Relaxed structures from a DFT study of gaseous MnCl(CO)2; name: dicarbonylchloromanganese

They can include metastable forms and fragments. An ion may have rearranged or come apart. Learned potentials proposed many of the starting structures.

The neutral form of MnCl(CO)2 (2 C, 1 Cl, 1 Mn and 2 O atoms, quintet), relaxed in ωB97X-D3(BJ):
6
pbc="F F F"
Mn -0.256 0.01 -0.737
Cl -0.978 0.047 -2.816
C 1.314 0.938 0.154
O 2.189 1.456 0.654
C -0.944 -0.957 0.911
O -1.325 -1.495 1.833

The cation of MnCl(CO)2 (2 C, 1 Cl, 1 Mn and 2 O atoms, charge +1, sextet), relaxed in ωB97X-D3(BJ):
6
pbc="F F F"
Mn -0.206 0.013 -0.609
Cl -0.896 0.061 -2.628
C 1.62 1.184 0.095
O 2.519 1.782 0.366
C -1.241 -1.21 1.018
O -1.795 -1.829 1.759

The anion of MnCl(CO)2 (2 C, 1 Cl, 1 Mn and 2 O atoms, charge -1, quartet), relaxed in ωB97X-D3(BJ):
6
pbc="F F F"
Mn -0.291 -0.042 -0.918
Cl -0.979 -0.139 -3.087
C 1.072 0.699 0.194
O 1.81 1.063 1.021
C -0.747 -0.654 0.831
O -0.865 -0.928 1.959
